Relaxed structures: I-4 InPS4(100) on P-3m1 HfS2(0001)

2 cells of InPS4(100) on 9 of HfS2(0001), with [01-1] along [11-20]; the film is strained by +4.1% and −3.4% in the plane and −1.1% along its normal. The learned potential PET-MAD placed the film on the substrate, for up to three pairs of terminations. DFT then relaxed up to 6 Å on each side of the interface, with the rest of the substrate held and the rest of the film rigid, and the same atoms of each slab alone.

The interface (36 Hf, 14 In, 14 P and 128 S atoms), relaxed in r2SCAN+rVV10:
192
Lattice="10.8895 0 0 -5.4447 9.4306 0 0 0 56" pbc="T T F"
S 1.813 1.04 6.555
S 5.443 1.04 6.555
S 9.073 1.04 6.555
S -0.002 4.183 6.555
S 3.628 4.183 6.555
S 7.258 4.183 6.555
S -1.817 7.327 6.555
S 1.813 7.327 6.555
S 5.443 7.327 6.555
Hf 1.81 3.13 7.99
Hf 5.439 3.13 7.99
Hf 9.069 3.13 7.99
Hf -0.005 6.273 7.99
Hf 3.624 6.273 7.99
Hf 7.254 6.273 7.99
Hf -1.82 9.417 7.99
Hf 1.81 9.417 7.99
Hf 5.439 9.417 7.99
S -0.003 2.088 9.425
S 3.626 2.088 9.425
S 7.256 2.088 9.425
S -1.818 5.232 9.425
S 1.811 5.232 9.425
S 5.441 5.232 9.425
S -3.633 8.375 9.425
S -0.003 8.375 9.425
S 3.626 8.375 9.425
S 1.815 1.048 12.436
S 5.445 1.048 12.436
S 9.075 1.048 12.436
S 0 4.191 12.436
S 3.63 4.191 12.436
S 7.26 4.191 12.436
S -1.815 7.335 12.436
S 1.815 7.335 12.436
S 5.445 7.335 12.436
Hf 0 0 13.872
Hf 3.63 0 13.872
Hf 7.26 0 13.872
Hf -1.815 3.144 13.872
Hf 1.815 3.144 13.872
Hf 5.445 3.144 13.872
Hf -3.63 6.287 13.872
Hf 0 6.287 13.872
Hf 3.63 6.287 13.872
S 0 2.096 15.308
S 3.63 2.096 15.308
S 7.26 2.096 15.308
S -1.815 5.239 15.308
S 1.815 5.239 15.308
S 5.445 5.239 15.308
S -3.63 8.383 15.308
S 0 8.383 15.308
S 3.63 8.383 15.308
S 1.815 1.048 18.321
S 5.445 1.048 18.321
S 9.075 1.048 18.321
S 0 4.191 18.321
S 3.63 4.191 18.321
S 7.26 4.191 18.321
S -1.815 7.335 18.321
S 1.815 7.335 18.321
S 5.445 7.335 18.321
Hf 0 0 19.757
Hf 3.63 0 19.757
Hf 7.26 0 19.757
Hf -1.815 3.144 19.757
Hf 1.815 3.144 19.757
Hf 5.445 3.144 19.757
Hf -3.63 6.287 19.757
Hf 0 6.287 19.757
Hf 3.63 6.287 19.757
S 0 2.096 21.193
S 3.63 2.096 21.193
S 7.26 2.096 21.193
S -1.815 5.239 21.193
S 1.815 5.239 21.193
S 5.445 5.239 21.193
S -3.63 8.383 21.193
S 0 8.383 21.193
S 3.63 8.383 21.193
S 1.831 1.064 24.175
S 5.452 1.071 24.201
S 9.068 1.07 24.181
S -0.006 4.21 24.18
S 3.647 4.201 24.188
S 7.255 4.204 24.2
S 5.457 7.341 24.174
S -1.814 7.355 24.188
S 1.813 7.36 24.184
Hf 0.003 0.017 25.595
Hf 3.637 0.018 25.629
Hf 7.267 0.016 25.636
Hf -1.811 3.16 25.632
Hf 1.813 3.162 25.611
Hf -3.624 6.301 25.628
Hf 0 6.304 25.622
Hf 3.63 6.305 25.61
Hf 5.448 3.159 25.652
S 0.009 2.106 27.044
S 1.811 5.258 27.039
S 3.65 8.396 27.043
S 3.62 2.114 27.077
S 7.27 2.11 27.084
S -1.811 5.258 27.069
S 5.441 5.267 27.079
S -3.628 8.402 27.053
S 0.005 8.398 27.074
S -5.185 9.409 30.032
S 3.126 4.736 30.066
S -0.117 3.87 30.166
S 2.448 8.624 30.276
P 1.421 4.357 31.2
P 4.036 9.1 31.235
In 1.353 0.914 31.999
In 4.131 5.663 32.074
S 9.461 1.459 32.375
S 1.34 6.128 32.379
S 5.773 0.146 32.784
S 2.048 3.073 32.765
S -2.377 4.868 32.791
S 4.712 7.858 32.821
S 5.425 3.809 33.089
S -2.767 8.524 33.065
In 7.741 0.934 34.125
In -0.398 5.643 34.117
P -1.157 9.205 34.146
P 7.035 4.492 34.164
S 3.973 1.488 35.227
S 6.705 6.21 35.233
S 7.502 3.008 35.501
S -0.686 7.718 35.481
S 0.354 0.128 35.617
S 3.078 4.839 35.616
S -0.056 3.896 35.874
S 2.666 8.611 35.874
In 2.275 0.943 36.953
P 1.57 4.486 36.96
In 4.998 5.658 36.953
P 4.292 9.201 36.96
S 9.438 1.488 38.029
S 1.271 6.203 38.029
S 1.978 3.005 38.309
S 4.7 7.72 38.309
S 5.793 0.12 38.403
S -2.374 4.835 38.403
S 5.388 3.896 38.661
S -2.779 8.611 38.661
In 7.72 0.943 39.74
P 7.014 4.486 39.747
In -0.447 5.658 39.74
P -1.153 9.201 39.747
S 3.993 1.488 40.816
S 6.716 6.203 40.816
S 7.422 3.005 41.095
S -0.745 7.72 41.095
S 0.348 0.12 41.19
S 3.07 4.835 41.19
S -0.056 3.896 41.448
S 2.666 8.611 41.448
In 2.275 0.943 42.527
P 1.57 4.486 42.533
In 4.998 5.658 42.527
P 4.292 9.201 42.533
S 9.438 1.488 43.603
S 1.271 6.203 43.603
S 1.978 3.005 43.882
S 4.7 7.72 43.882
S 5.793 0.12 43.977
S -2.374 4.835 43.977
S 5.357 3.933 44.271
S -2.81 8.648 44.271
In 7.737 0.918 45.334
P 7.014 4.489 45.328
In -0.43 5.634 45.334
P -1.153 9.204 45.328
S 4.093 1.498 46.426
S 6.816 6.214 46.426
S 0.246 0.093 46.715
S 7.445 3.01 46.673
S 2.968 4.808 46.715
S -0.722 7.725 46.673
S -0.006 3.911 47.108
S 2.717 8.626 47.108
In 1.824 1.765 47.405
In 4.547 6.48 47.405
P 9.725 0.019 48.286
P 1.558 4.734 48.286
S 9.366 1.602 49.298
S 1.199 6.317 49.298
S 2.091 3.097 49.439
S 4.813 7.812 49.439

The strained slab of I-4 InPS4(100) alone (14 In, 14 P and 56 S atoms), relaxed in r2SCAN+rVV10:
84
Lattice="10.8895 0 0 -5.4447 9.4306 0 0 0 33.6" pbc="T T F"
S 0.334 0.029 7.089
S 3.056 4.745 7.089
S -0.173 3.875 7.248
S 2.55 8.59 7.248
P 1.376 4.374 8.254
P 4.098 9.088 8.254
In 1.371 0.94 9.095
In 4.094 5.655 9.095
S 9.483 1.439 9.424
S 1.316 6.155 9.424
S 2.031 3.118 9.836
S -2.38 4.872 9.849
S 4.754 7.833 9.836
S 5.786 0.157 9.85
S 5.41 3.824 10.146
S -2.759 8.537 10.145
In 7.764 0.937 11.179
P 7.028 4.499 11.216
In -0.402 5.652 11.179
P -1.142 9.216 11.216
S 3.986 1.501 12.294
S 6.709 6.215 12.294
S 7.496 3.011 12.55
S -0.672 7.727 12.548
S 0.364 0.138 12.682
S 3.086 4.853 12.682
S -0.047 3.91 12.94
S 2.675 8.626 12.94
In 2.285 0.957 14.019
P 1.579 4.5 14.025
In 5.007 5.672 14.019
P 4.302 9.215 14.025
S 9.447 1.502 15.095
S 1.28 6.218 15.095
S 1.987 3.02 15.374
S 4.709 7.735 15.374
S 5.802 0.134 15.469
S -2.365 4.85 15.469
S 5.398 3.91 15.726
S -2.769 8.626 15.726
In 7.729 0.957 16.806
P 7.024 4.5 16.812
In -0.438 5.672 16.806
P -1.143 9.215 16.812
S 4.003 1.502 17.881
S 6.725 6.218 17.881
S 7.432 3.02 18.161
S -0.735 7.735 18.161
S 0.357 0.134 18.255
S 3.08 4.85 18.255
S -0.047 3.91 18.513
S 2.675 8.626 18.513
In 2.285 0.957 19.593
P 1.579 4.5 19.599
In 5.007 5.672 19.593
P 4.302 9.215 19.599
S 9.447 1.502 20.668
S 1.28 6.218 20.668
S 1.987 3.02 20.948
S 4.709 7.735 20.948
S 5.802 0.134 21.042
S -2.365 4.85 21.042
S 5.366 3.947 21.337
S -2.801 8.662 21.337
In 7.746 0.933 22.4
P 7.024 4.504 22.394
In -0.421 5.648 22.4
P -1.144 9.219 22.394
S 4.103 1.513 23.491
S 6.825 6.228 23.491
S 7.454 3.024 23.739
S -0.713 7.739 23.739
S 0.255 0.107 23.781
S 2.978 4.822 23.781
S 0.004 3.925 24.174
S 2.726 8.641 24.174
In 1.834 1.779 24.471
In 4.556 6.494 24.471
P 9.734 0.033 25.352
P 1.567 4.749 25.352
S 9.375 1.616 26.364
S 1.208 6.331 26.364
S 2.1 3.111 26.504
S 4.823 7.827 26.504
